Relaxed crystal structures

Pb4Sn11MoTe16 (I4/mmm), relaxed in r2SCAN+rVV10:
{"group": "I4/mmm", "cell": {"a": 12.704, "c": 12.697}, "sites": [["Mo", "2a", 0, 0, 0], ["Pb", "8h", 0.2496, 0.2496, 0], ["Sn", "16n", 0, 0.2494, 0.2491], ["Sn", "2b", 0, 0, 0.5], ["Sn", "4c", 0, 0.5, 0], ["Te", "8i", 0.2334, 0, 0], ["Te", "4e", 0, 0, 0.2337], ["Te", "8j", 0.2502, 0.5, 0], ["Te", "4d", 0, 0.5, 0.25], ["Te", "8f", 0.25, 0.25, 0.25]]}

KPb4Sn10MoTe16 (P4/mmm), relaxed in r2SCAN+rVV10:
{"group": "P4/mmm", "cell": {"a": 9.007, "c": 12.75}, "sites": [["Mo", "1a", 0, 0, 0], ["K", "1c", 0.5, 0.5, 0], ["Pb", "2f", 0, 0.5, 0], ["Pb", "2e", 0, 0.5, 0.5], ["Sn", "1b", 0, 0, 0.5], ["Sn", "1d", 0.5, 0.5, 0.5], ["Sn", "8r", 0.2503, 0.2503, 0.2492], ["Te", "4j", 0.2245, 0.2245, 0], ["Te", "4k", 0.2483, 0.2483, 0.5], ["Te", "2g", 0, 0, 0.2321], ["Te", "2h", 0.5, 0.5, 0.2562], ["Te", "4i", 0, 0.5, 0.2498]]}
